Relaxed structures from a DFT study of the etch step (*O)2SiF2 + HF(g) → (*O)SiF3 + *OH (HF breaking the Si-O back bond, with a neighbouring group of the surface as the proton's relay) on α-quartz SiO2(0001) with 9.7 geminal silanols per nm²

They can include metastable forms and reference structures, such as a clean host or a free molecule. Learned potentials proposed many of the starting structures, and made any amorphous part.

A slab (F3H27O82Si35), relaxed in r2SCAN+rVV10 with the first 56 atoms held:
147
Lattice="12.8783 0 0 -6.4392 11.153 0 0 0 25" pbc="T T F"
O 4.898 0.035 6
H 0.004 0.703 6.009
O 0.299 1.628 6
H 8.283 2.296 6.009
O 8.578 3.221 6
H 3.683 3.89 6.009
O 3.978 4.815 6
H -0.916 5.483 6.009
O -0.621 6.408 6
H 7.363 7.076 6.009
O 7.658 8.001 6
H 2.764 8.669 6.009
O 3.058 9.595 6
H -1.836 10.263 6.009
H 6.634 0.006 6.192
H 2.035 1.599 6.192
H 10.314 3.192 6.192
H 5.714 4.786 6.192
H 1.115 6.379 6.192
H -3.484 7.972 6.192
H 4.794 9.565 6.192
O 7.541 0.274 6.441
O 2.942 1.867 6.441
O -1.658 3.46 6.441
O 6.621 5.053 6.441
O 2.022 6.647 6.441
O -2.578 8.24 6.441
O 5.701 9.833 6.441
Si 4.106 0.968 7.098
Si -0.493 2.562 7.098
Si 7.786 4.155 7.098
Si 3.187 5.748 7.098
Si -1.413 7.341 7.098
Si 6.866 8.935 7.098
Si 2.267 10.528 7.098
O 9.677 0.513 7.697
O 5.077 2.107 7.697
O 0.478 3.7 7.697
O 8.757 5.293 7.697
O 4.157 6.887 7.697
O -0.442 8.48 7.697
O -5.042 10.073 7.697
O -0.869 1.538 8.291
O 7.41 3.131 8.291
O 2.81 4.724 8.291
O -1.789 6.317 8.291
O 6.49 7.911 8.291
O 1.891 9.504 8.291
O -2.709 11.097 8.291
Si 10.744 0.739 8.89
Si 6.144 2.333 8.89
Si 1.545 3.926 8.89
Si -3.054 5.519 8.89
Si 5.225 7.113 8.89
Si 0.625 8.706 8.89
Si -3.974 10.299 8.89
O 6.635 0.912 9.465
O 2.039 2.518 9.503
O 10.314 4.097 9.465
O 5.68 5.688 9.49
O 1.096 7.301 9.529
O -3.503 8.879 9.482
O 4.793 10.476 9.478
O 10.023 1.562 10.071
O 5.473 3.158 10.105
O 0.848 4.767 10.081
O 9.15 6.359 10.098
O 4.545 7.947 10.094
O -0.069 9.552 10.084
O -4.637 11.139 10.102
Si 1.747 1.48 10.706
Si 9.974 3.06 10.656
Si 5.411 4.656 10.704
Si 0.812 6.246 10.724
Si -3.768 7.855 10.705
Si 4.5 9.445 10.686
Si -0.093 11.047 10.683
O 4.899 0.158 11.35
O 0.272 1.692 11.33
O 8.506 3.319 11.26
O 3.04 9.669 11.336
O 3.948 4.826 11.37
O -0.637 6.46 11.408
O 7.666 8.089 11.389
O 7.471 0.12 11.818
O -1.807 3.24 11.821
O 6.534 4.916 11.837
O -2.623 8.111 11.819
O 5.628 9.677 11.818
O 2.858 1.701 11.871
O 1.946 6.426 11.867
Si -0.481 2.592 12.443
Si 7.864 4.228 12.436
Si 4.19 1.039 12.501
Si 3.237 5.713 12.52
Si -1.354 7.399 12.517
Si 6.905 8.982 12.504
Si 2.348 10.605 12.461
O 0.521 3.769 12.905
O 8.95 5.304 12.942
O 9.834 0.569 12.954
O -0.283 8.493 13.037
O 5.205 2.128 13.11
O 4.295 6.785 13.073
O -4.947 10.113 13.053
O 7.481 3.319 13.708
O 3.761 0.092 13.751
O -0.822 1.715 13.763
O 2.769 4.798 13.787
O -1.846 6.597 13.824
O 6.456 8.107 13.772
O 1.932 9.736 13.759
Si 1.394 4.083 14.219
Si 10.781 0.825 14.255
Si 6.267 2.446 14.307
Si -3.03 5.576 14.278
Si 5.251 7.183 14.325
Si 0.711 8.82 14.275
Si -3.923 10.377 14.251
O -2.135 4.316 14.797
O 7.008 1.154 14.933
O 1.448 7.549 14.947
F -3.331 9.055 14.871
O 5.004 10.67 14.888
H 1.122 1.998 15.027
O 1.809 2.677 14.968
O 6.047 5.964 15.015
H 10.332 3.488 15.118
H 1 6.698 15.141
H 4.578 9.833 15.146
H 6.594 0.302 15.168
H -0.42 4.856 15.211
O 0.543 5.049 15.212
H 8.968 1.57 15.323
O 9.923 1.749 15.298
H 5.697 5.079 15.252
H 7.954 6.174 15.325
H 3.371 7.859 15.32
O 4.324 8.056 15.349
O 5.55 3.386 15.423
O -0.126 9.725 15.36
F -4.666 11.121 15.423
O 8.917 6.152 15.452
H -1.024 9.444 15.562
H 2.873 2.344 16.017
H 4.859 2.979 15.984
F 3.592 2.148 16.633

A slab (F3H27O82Si35), relaxed in r2SCAN+rVV10 with the first 56 atoms held:
147
Lattice="12.8783 0 0 -6.4392 11.153 0 0 0 25" pbc="T T F"
O 4.898 0.035 6
H 0.004 0.703 6.009
O 0.299 1.628 6
H 8.283 2.296 6.009
O 8.578 3.221 6
H 3.683 3.89 6.009
O 3.978 4.815 6
H -0.916 5.483 6.009
O -0.621 6.408 6
H 7.363 7.076 6.009
O 7.658 8.001 6
H 2.764 8.669 6.009
O 3.058 9.595 6
H -1.836 10.263 6.009
H 6.634 0.006 6.192
H 2.035 1.599 6.192
H 10.314 3.192 6.192
H 5.714 4.786 6.192
H 1.115 6.379 6.192
H -3.484 7.972 6.192
H 4.794 9.565 6.192
O 7.541 0.274 6.441
O 2.942 1.867 6.441
O -1.658 3.46 6.441
O 6.621 5.053 6.441
O 2.022 6.647 6.441
O -2.578 8.24 6.441
O 5.701 9.833 6.441
Si 4.106 0.968 7.098
Si -0.493 2.562 7.098
Si 7.786 4.155 7.098
Si 3.187 5.748 7.098
Si -1.413 7.341 7.098
Si 6.866 8.935 7.098
Si 2.267 10.528 7.098
O 9.677 0.513 7.697
O 5.077 2.107 7.697
O 0.478 3.7 7.697
O 8.757 5.293 7.697
O 4.157 6.887 7.697
O -0.442 8.48 7.697
O -5.042 10.073 7.697
O -0.869 1.538 8.291
O 7.41 3.131 8.291
O 2.81 4.724 8.291
O -1.789 6.317 8.291
O 6.49 7.911 8.291
O 1.891 9.504 8.291
O -2.709 11.097 8.291
Si 10.744 0.739 8.89
Si 6.144 2.333 8.89
Si 1.545 3.926 8.89
Si -3.054 5.519 8.89
Si 5.225 7.113 8.89
Si 0.625 8.706 8.89
Si -3.974 10.299 8.89
O 4.815 10.472 9.449
O 6.648 0.919 9.48
O 2.03 2.511 9.491
O 10.279 4.099 9.501
O 5.705 5.7 9.5
O 1.083 7.287 9.497
O -3.484 8.891 9.498
O 10.054 1.562 10.095
O 5.461 3.163 10.091
O 0.855 4.767 10.092
O 9.151 6.371 10.096
O 4.528 7.953 10.083
O -0.055 9.544 10.093
O -4.683 11.126 10.078
Si 1.691 1.465 10.675
Si 9.989 3.055 10.703
Si 5.42 4.655 10.7
Si 0.815 6.257 10.713
Si -3.765 7.863 10.714
Si 4.496 9.456 10.661
Si -0.103 11.041 10.683
O 4.855 0.132 11.282
O 0.215 1.69 11.276
O 3.952 4.854 11.342
O 3.035 9.746 11.275
O 8.524 3.246 11.354
O -0.615 6.486 11.431
O 7.666 8.114 11.389
O -1.769 3.278 11.846
O 6.542 4.869 11.845
O 1.968 6.49 11.823
O -2.632 8.094 11.848
O 5.602 9.676 11.815
O 7.419 0.097 11.867
O 2.779 1.644 11.86
Si 4.127 0.988 12.436
Si -0.462 2.565 12.457
Si 7.831 4.154 12.503
Si 3.258 5.778 12.473
Si 6.895 9.009 12.497
Si 2.33 10.592 12.458
Si -1.369 7.38 12.556
O 9.754 0.568 13.047
O 5.106 2.142 12.974
O 0.622 3.648 12.966
O 8.914 5.213 13.038
O 4.338 6.848 12.995
O -4.993 10.176 13.036
O -0.343 8.488 13.144
O 3.781 0.021 13.698
O -0.839 1.642 13.722
O 1.975 9.599 13.681
O 7.35 3.261 13.771
O 2.796 4.906 13.755
O -1.855 6.514 13.819
O 6.477 8.133 13.777
Si 1.535 4.027 14.243
Si -3.946 10.38 14.226
Si 10.806 0.758 14.282
Si 6.024 2.485 14.255
Si -3.012 5.498 14.331
Si 5.269 7.19 14.282
Si 0.763 8.731 14.297
O -2.094 4.247 14.835
F -3.475 9.021 14.848
O 6.051 5.945 14.944
O 1.485 7.444 14.943
O 5.002 10.563 14.851
O 6.431 1.087 14.972
O 2.288 2.776 14.967
H 4.562 9.729 15.102
H 10.393 3.446 15.229
H -0.347 4.719 15.213
H 5.615 5.1 15.179
H 1.037 6.599 15.163
H -0.414 10.375 15.236
H 1.802 2.033 15.342
H 4.223 3.253 15.316
O 5.174 3.451 15.261
O 0.615 4.906 15.264
H 3.374 7.775 15.304
O 4.32 8.002 15.337
F 1.827 0.055 15.397
O 10.089 1.67 15.441
H 8.009 6.159 15.378
O 8.96 6.052 15.538
O 0.089 9.594 15.53
H 7.139 1.08 15.631
H 9.586 1.177 16.103
H 1.149 10.382 16.331
F 1.748 11.065 16.692

A slab (F3H27O82Si35), relaxed in r2SCAN+rVV10 with the first 56 atoms held:
147
Lattice="12.8783 0 0 -6.4392 11.153 0 0 0 25" pbc="T T F"
O 4.898 0.035 6
H 0.004 0.703 6.009
O 0.299 1.628 6
H 8.283 2.296 6.009
O 8.578 3.221 6
H 3.683 3.89 6.009
O 3.978 4.815 6
H -0.916 5.483 6.009
O -0.621 6.408 6
H 7.363 7.076 6.009
O 7.658 8.001 6
H 2.764 8.669 6.009
O 3.058 9.595 6
H -1.836 10.263 6.009
H 6.634 0.006 6.192
H 2.035 1.599 6.192
H 10.314 3.192 6.192
H 5.714 4.786 6.192
H 1.115 6.379 6.192
H -3.484 7.972 6.192
H 4.794 9.565 6.192
O 7.541 0.274 6.441
O 2.942 1.867 6.441
O -1.658 3.46 6.441
O 6.621 5.053 6.441
O 2.022 6.647 6.441
O -2.578 8.24 6.441
O 5.701 9.833 6.441
Si 4.106 0.968 7.098
Si -0.493 2.562 7.098
Si 7.786 4.155 7.098
Si 3.187 5.748 7.098
Si -1.413 7.341 7.098
Si 6.866 8.935 7.098
Si 2.267 10.528 7.098
O 9.677 0.513 7.697
O 5.077 2.107 7.697
O 0.478 3.7 7.697
O 8.757 5.293 7.697
O 4.157 6.887 7.697
O -0.442 8.48 7.697
O -5.042 10.073 7.697
O -0.869 1.538 8.291
O 7.41 3.131 8.291
O 2.81 4.724 8.291
O -1.789 6.317 8.291
O 6.49 7.911 8.291
O 1.891 9.504 8.291
O -2.709 11.097 8.291
Si 10.744 0.739 8.89
Si 6.144 2.333 8.89
Si 1.545 3.926 8.89
Si -3.054 5.519 8.89
Si 5.225 7.113 8.89
Si 0.625 8.706 8.89
Si -3.974 10.299 8.89
O 6.641 0.913 9.467
O 2.032 2.512 9.496
O 10.306 4.107 9.493
O 5.699 5.687 9.465
O 1.085 7.288 9.501
O -3.502 8.877 9.475
O 4.757 10.47 9.495
O 10.053 1.577 10.084
O 5.478 3.162 10.105
O 0.857 4.756 10.09
O 9.139 6.363 10.093
O 4.545 7.944 10.1
O -0.061 9.543 10.087
O -4.637 11.133 10.104
Si 1.75 1.476 10.704
Si 10.02 3.066 10.698
Si 5.437 4.667 10.688
Si 0.815 6.244 10.705
Si -3.77 7.858 10.699
Si 4.487 9.438 10.71
Si -0.087 11.04 10.678
O 4.892 0.131 11.32
O 0.287 1.669 11.351
O 8.564 3.292 11.355
O 3.979 4.867 11.35
O -0.638 6.43 11.39
O 7.676 8.109 11.402
O 3.039 9.635 11.404
O 7.467 0.105 11.824
O -1.722 3.27 11.827
O 6.582 4.936 11.796
O 1.961 6.467 11.823
O -2.616 8.104 11.805
O 5.632 9.685 11.824
O 2.876 1.699 11.852
Si 4.206 1.031 12.468
Si -0.43 2.574 12.486
Si 7.878 4.249 12.466
Si 3.269 5.788 12.474
Si -1.346 7.386 12.486
Si 6.916 9.008 12.511
Si 2.32 10.585 12.506
O 9.797 0.552 13.002
O 5.252 2.113 13.031
O 0.643 3.673 12.984
O 8.969 5.321 12.974
O 4.33 6.879 12.992
O -0.254 8.478 12.971
O -4.943 10.149 13.061
O 3.795 0.095 13.734
O -0.845 1.697 13.774
O 7.405 3.412 13.761
O 2.834 4.905 13.76
O -1.819 6.623 13.825
O 6.48 8.147 13.796
O 1.856 9.757 13.825
Si -3.912 10.424 14.247
Si 10.751 0.846 14.29
Si 6.178 2.519 14.305
Si 1.564 4.042 14.258
Si -2.99 5.591 14.297
Si 5.248 7.225 14.291
Si 0.707 8.712 14.251
O -2.088 4.337 14.808
O 1.543 7.45 14.816
F -3.336 9.101 14.891
O 6.935 1.297 15.044
O 2.306 2.782 14.976
O 6.012 5.972 14.964
O 4.942 10.704 14.981
H 10.376 3.503 15.117
H 1.109 6.62 15.112
H -0.312 4.762 15.218
H 5.589 5.127 15.21
H 4.518 9.852 15.187
H 8.931 1.681 15.296
O 9.894 1.821 15.29
H 4.283 3.199 15.288
O 5.236 3.387 15.321
O 0.653 4.931 15.279
H 8.005 6.21 15.339
H 3.351 7.843 15.263
O 4.299 8.064 15.319
H -1.228 9.148 15.275
F 1.819 0.055 15.418
H 1.81 2.071 15.395
O -0.285 9.286 15.439
O 8.964 6.175 15.475
H 6.588 0.908 15.872
H -0.186 10.298 16.591
F -0.196 11.076 17.161

A slab (F3H27O82Si35), relaxed in r2SCAN+rVV10 with the first 56 atoms held:
147
Lattice="12.8783 0 0 -6.4392 11.153 0 0 0 25" pbc="T T F"
O 4.898 0.035 6
H 0.004 0.703 6.009
O 0.299 1.628 6
H 8.283 2.296 6.009
O 8.578 3.221 6
H 3.683 3.89 6.009
O 3.978 4.815 6
H -0.916 5.483 6.009
O -0.621 6.408 6
H 7.363 7.076 6.009
O 7.658 8.001 6
H 2.764 8.669 6.009
O 3.058 9.595 6
H -1.836 10.263 6.009
H 6.634 0.006 6.192
H 2.035 1.599 6.192
H 10.314 3.192 6.192
H 5.714 4.786 6.192
H 1.115 6.379 6.192
H -3.484 7.972 6.192
H 4.794 9.565 6.192
O 7.541 0.274 6.441
O 2.942 1.867 6.441
O -1.658 3.46 6.441
O 6.621 5.053 6.441
O 2.022 6.647 6.441
O -2.578 8.24 6.441
O 5.701 9.833 6.441
Si 4.106 0.968 7.098
Si -0.493 2.562 7.098
Si 7.786 4.155 7.098
Si 3.187 5.748 7.098
Si -1.413 7.341 7.098
Si 6.866 8.935 7.098
Si 2.267 10.528 7.098
O 9.677 0.513 7.697
O 5.077 2.107 7.697
O 0.478 3.7 7.697
O 8.757 5.293 7.697
O 4.157 6.887 7.697
O -0.442 8.48 7.697
O -5.042 10.073 7.697
O -0.869 1.538 8.291
O 7.41 3.131 8.291
O 2.81 4.724 8.291
O -1.789 6.317 8.291
O 6.49 7.911 8.291
O 1.891 9.504 8.291
O -2.709 11.097 8.291
Si 10.744 0.739 8.89
Si 6.144 2.333 8.89
Si 1.545 3.926 8.89
Si -3.054 5.519 8.89
Si 5.225 7.113 8.89
Si 0.625 8.706 8.89
Si -3.974 10.299 8.89
O 6.629 0.909 9.468
O 2.022 2.513 9.5
O 10.31 4.111 9.502
O 5.698 5.691 9.477
O 1.085 7.282 9.48
O -3.505 8.882 9.493
O 4.779 10.466 9.47
O 10.082 1.578 10.097
O 5.47 3.161 10.1
O 0.861 4.765 10.096
O 9.138 6.363 10.092
O 4.529 7.942 10.088
O -0.061 9.534 10.092
O -4.648 11.136 10.095
Si 1.744 1.474 10.708
Si 10.053 3.068 10.714
Si 5.433 4.66 10.693
Si 0.825 6.259 10.702
Si -3.781 7.853 10.708
Si 4.473 9.44 10.678
Si -0.107 11.034 10.677
O 4.865 0.103 11.309
O 3.012 9.671 11.322
O 0.289 1.667 11.372
O 8.588 3.265 11.367
O 3.979 4.862 11.364
O -0.609 6.481 11.416
O 7.652 8.086 11.397
O 7.435 0.107 11.831
O 2.876 1.698 11.847
O -1.682 3.298 11.836
O 6.585 4.903 11.798
O 1.986 6.508 11.797
O -2.64 8.087 11.833
O 5.591 9.662 11.822
Si 4.187 0.998 12.467
Si -0.409 2.571 12.521
Si 7.874 4.206 12.469
Si 3.275 5.814 12.466
Si -1.348 7.408 12.518
Si 6.891 9.004 12.491
Si 2.32 10.595 12.459
O 9.791 0.568 12.952
O 5.249 2.056 13.035
O 8.951 5.295 12.976
O 4.36 6.896 12.964
O -4.972 10.158 12.999
O 0.694 3.615 13.067
O -0.321 8.526 13.065
O 3.747 0.056 13.718
O -0.886 1.704 13.789
O 7.398 3.386 13.772
O 2.812 5.005 13.778
O -1.82 6.583 13.826
O 6.48 8.164 13.81
O 1.921 9.717 13.757
Si -3.991 10.438 14.226
Si 10.711 0.844 14.271
Si 6.165 2.481 14.312
Si 1.626 4.045 14.321
Si -3.025 5.601 14.292
Si 5.227 7.255 14.284
Si 0.685 8.835 14.299
O -2.257 4.341 14.938
F -3.48 9.082 14.888
O 4.888 10.688 14.949
O 6.937 1.257 15.029
O 5.892 5.943 14.994
O 1.4 7.545 14.96
O 2.409 2.829 15.064
H 10.218 3.466 15.135
H 0.99 6.675 15.149
H 3.368 3.022 15.15
H 6.851 5.997 15.161
H 4.437 9.857 15.17
H 6.534 0.405 15.279
H 8.868 1.611 15.296
O 9.824 1.796 15.269
O 5.199 3.336 15.302
H 5.358 4.303 15.3
H -0.276 4.709 15.302
O 0.672 4.927 15.319
H 3.306 7.831 15.275
O 4.254 8.057 15.31
F 1.674 0.034 15.363
O 8.857 6.313 15.377
H -3.988 7.276 15.416
O -0.098 9.772 15.39
H -0.986 9.531 15.67
H 3.161 1.263 16.312
F 3.959 0.829 16.52

A slab (F3H27O82Si35), relaxed in r2SCAN+rVV10 with the first 56 atoms held:
147
Lattice="12.8783 0 0 -6.4392 11.153 0 0 0 25" pbc="T T F"
O 4.898 0.035 6
H 0.004 0.703 6.009
O 0.299 1.628 6
H 8.283 2.296 6.009
O 8.578 3.221 6
H 3.683 3.89 6.009
O 3.978 4.815 6
H -0.916 5.483 6.009
O -0.621 6.408 6
H 7.363 7.076 6.009
O 7.658 8.001 6
H 2.764 8.669 6.009
O 3.058 9.595 6
H -1.836 10.263 6.009
H 6.634 0.006 6.192
H 2.035 1.599 6.192
H 10.314 3.192 6.192
H 5.714 4.786 6.192
H 1.115 6.379 6.192
H -3.484 7.972 6.192
H 4.794 9.565 6.192
O 7.541 0.274 6.441
O 2.942 1.867 6.441
O -1.658 3.46 6.441
O 6.621 5.053 6.441
O 2.022 6.647 6.441
O -2.578 8.24 6.441
O 5.701 9.833 6.441
Si 4.106 0.968 7.098
Si -0.493 2.562 7.098
Si 7.786 4.155 7.098
Si 3.187 5.748 7.098
Si -1.413 7.341 7.098
Si 6.866 8.935 7.098
Si 2.267 10.528 7.098
O 9.677 0.513 7.697
O 5.077 2.107 7.697
O 0.478 3.7 7.697
O 8.757 5.293 7.697
O 4.157 6.887 7.697
O -0.442 8.48 7.697
O -5.042 10.073 7.697
O -0.869 1.538 8.291
O 7.41 3.131 8.291
O 2.81 4.724 8.291
O -1.789 6.317 8.291
O 6.49 7.911 8.291
O 1.891 9.504 8.291
O -2.709 11.097 8.291
Si 10.744 0.739 8.89
Si 6.144 2.333 8.89
Si 1.545 3.926 8.89
Si -3.054 5.519 8.89
Si 5.225 7.113 8.89
Si 0.625 8.706 8.89
Si -3.974 10.299 8.89
O 6.709 0.92 9.425
O 2.027 2.52 9.524
O 10.278 4.108 9.511
O 5.681 5.685 9.482
O 1.071 7.284 9.498
O -3.469 8.889 9.476
O 4.797 10.485 9.507
O 10.036 1.573 10.077
O 5.462 3.147 10.103
O 0.82 4.755 10.071
O 9.151 6.386 10.098
O 4.554 7.954 10.096
O -0.062 9.545 10.081
O -4.658 11.125 10.099
Si -0.084 11.058 10.625
Si 1.716 1.464 10.713
Si 9.979 3.056 10.705
Si 5.391 4.649 10.69
Si 0.767 6.238 10.691
Si -3.754 7.882 10.704
Si 4.493 9.446 10.708
O 4.862 0.221 11.134
O 0.239 1.662 11.332
O 3.915 4.836 11.322
O 3.018 9.667 11.33
O 8.514 3.263 11.354
O -0.684 6.446 11.377
O 7.706 8.205 11.399
O 7.414 0.092 11.831
O -1.771 3.26 11.844
O 6.516 4.894 11.824
O 1.89 6.442 11.828
O -2.623 8.135 11.844
O 2.808 1.631 11.899
O 5.601 9.653 11.875
Si 4.181 0.95 12.404
Si -0.47 2.558 12.482
Si 7.809 4.19 12.485
Si 3.194 5.741 12.455
Si -1.369 7.364 12.517
Si 2.303 10.581 12.462
Si 6.859 8.926 12.568
O 9.774 0.555 12.96
O 5.15 2.06 13.044
O 0.6 3.651 12.989
O 8.892 5.266 12.994
O 4.225 6.843 12.979
O -0.309 8.457 13.051
H -2.567 10.081 13.177
O -5.11 9.972 13.442
O -2.478 10.967 13.549
O 6.435 7.868 13.691
O -0.878 1.679 13.772
O 7.337 3.338 13.773
O 2.777 4.884 13.757
O -1.874 6.556 13.813
O 1.901 9.7 13.758
Si 10.726 0.803 14.259
Si 6.129 2.399 14.293
Si 1.512 4.027 14.27
Si -3.065 5.562 14.305
Si 5.158 7.089 14.283
Si 0.675 8.799 14.294
O 6.936 1.161 14.947
O -2.195 4.304 14.857
O 4.953 10.639 14.883
O 2.263 2.795 15.01
O 5.854 5.816 14.98
O 1.41 7.534 14.978
Si -4.727 9.915 15.004
H 10.276 3.463 15.148
H 4.534 9.799 15.142
H 6.552 0.293 15.181
H -0.367 4.751 15.228
H 5.445 4.966 15.231
H 0.983 6.675 15.177
F -3.343 9.188 15.228
H 8.902 1.552 15.308
O 9.861 1.717 15.306
H 1.805 2.007 15.318
H 4.25 3.046 15.319
O 0.592 4.939 15.266
H 3.328 7.843 15.292
O 4.286 8.018 15.307
O 5.206 3.22 15.367
H 7.931 6.162 15.354
O 8.893 6.239 15.441
H -1.129 9.57 15.394
O -0.175 9.707 15.363
F 1.826 0.218 15.591
F 7.153 9.166 15.944

A slab (F3H27O82Si35), relaxed in r2SCAN+rVV10 with the first 56 atoms held:
147
Lattice="12.8783 0 0 -6.4392 11.153 0 0 0 25" pbc="T T F"
O 4.898 0.035 6
H 0.004 0.703 6.009
O 0.299 1.628 6
H 8.283 2.296 6.009
O 8.578 3.221 6
H 3.683 3.89 6.009
O 3.978 4.815 6
H -0.916 5.483 6.009
O -0.621 6.408 6
H 7.363 7.076 6.009
O 7.658 8.001 6
H 2.764 8.669 6.009
O 3.058 9.595 6
H -1.836 10.263 6.009
H 6.634 0.006 6.192
H 2.035 1.599 6.192
H 10.314 3.192 6.192
H 5.714 4.786 6.192
H 1.115 6.379 6.192
H -3.484 7.972 6.192
H 4.794 9.565 6.192
O 7.541 0.274 6.441
O 2.942 1.867 6.441
O -1.658 3.46 6.441
O 6.621 5.053 6.441
O 2.022 6.647 6.441
O -2.578 8.24 6.441
O 5.701 9.833 6.441
Si 4.106 0.968 7.098
Si -0.493 2.562 7.098
Si 7.786 4.155 7.098
Si 3.187 5.748 7.098
Si -1.413 7.341 7.098
Si 6.866 8.935 7.098
Si 2.267 10.528 7.098
O 9.677 0.513 7.697
O 5.077 2.107 7.697
O 0.478 3.7 7.697
O 8.757 5.293 7.697
O 4.157 6.887 7.697
O -0.442 8.48 7.697
O -5.042 10.073 7.697
O -0.869 1.538 8.291
O 7.41 3.131 8.291
O 2.81 4.724 8.291
O -1.789 6.317 8.291
O 6.49 7.911 8.291
O 1.891 9.504 8.291
O -2.709 11.097 8.291
Si 10.744 0.739 8.89
Si 6.144 2.333 8.89
Si 1.545 3.926 8.89
Si -3.054 5.519 8.89
Si 5.225 7.113 8.89
Si 0.625 8.706 8.89
Si -3.974 10.299 8.89
O 6.661 0.916 9.456
O 2.033 2.52 9.523
O 10.288 4.108 9.505
O 5.685 5.687 9.477
O 1.07 7.28 9.492
O -3.474 8.881 9.457
O 4.792 10.484 9.507
O 10.039 1.576 10.079
O 5.462 3.159 10.094
O 0.828 4.752 10.076
O 9.138 6.381 10.088
O 4.559 7.953 10.099
O -0.057 9.541 10.086
O -4.643 11.128 10.105
Si 1.739 1.466 10.718
Si 9.997 3.061 10.704
Si 5.408 4.657 10.691
Si 0.774 6.237 10.689
Si -3.751 7.88 10.691
Si 4.508 9.445 10.713
Si -0.089 11.043 10.66
O 4.877 0.138 11.262
O 0.264 1.659 11.344
O 3.939 4.85 11.339
O 8.541 3.282 11.37
O -0.672 6.43 11.383
O 7.712 8.204 11.39
O 3.039 9.657 11.354
O 7.447 0.097 11.827
O -1.744 3.264 11.832
O 6.544 4.918 11.81
O 1.905 6.454 11.818
O -2.608 8.117 11.807
O 2.838 1.652 11.897
O 5.622 9.668 11.87
Si 4.214 1.019 12.443
Si -0.445 2.568 12.48
Si 7.846 4.24 12.478
Si 3.209 5.766 12.454
Si -1.355 7.387 12.495
Si 2.327 10.586 12.471
Si 6.885 8.944 12.56
O 5.262 2.165 12.903
O 9.8 0.554 12.975
O 0.628 3.663 12.978
O 8.931 5.325 12.97
O 4.227 6.881 12.98
O -0.26 8.469 12.988
O -5.085 9.996 13.419
O 3.896 0.105 13.748
O 6.448 7.891 13.686
O -0.858 1.704 13.778
O 7.382 3.423 13.796
O 2.785 4.925 13.766
O -1.839 6.613 13.824
O 1.898 9.721 13.775
H -1.886 10.601 14.007
Si 6.148 2.476 14.23
Si 10.745 0.833 14.272
Si 1.526 4.051 14.264
Si -3.038 5.616 14.292
Si 5.166 7.128 14.279
Si 0.667 8.809 14.269
O -2.176 4.351 14.843
O 6.936 1.218 14.885
O 4.966 10.687 14.934
O 2.286 2.828 15.009
O 5.837 5.853 14.993
O 1.333 7.563 15.041
Si -4.686 9.963 14.975
H 10.292 3.508 15.124
H 0.946 6.666 15.148
H 6.514 0.403 15.201
H 4.221 3.055 15.236
H -0.367 4.766 15.204
O 0.592 4.962 15.248
H 5.418 5 15.214
F -3.281 9.29 15.236
H 4.554 9.832 15.159
H 8.91 1.619 15.272
O 9.87 1.773 15.29
H 1.86 2.001 15.259
O 5.176 3.246 15.293
H 7.957 6.217 15.347
H 3.346 7.888 15.309
O 4.3 8.072 15.298
O -0.249 9.761 15.262
O 8.918 6.293 15.428
F 1.764 0.264 15.585
H -0.898 9.326 15.825
F 7.218 9.163 15.905
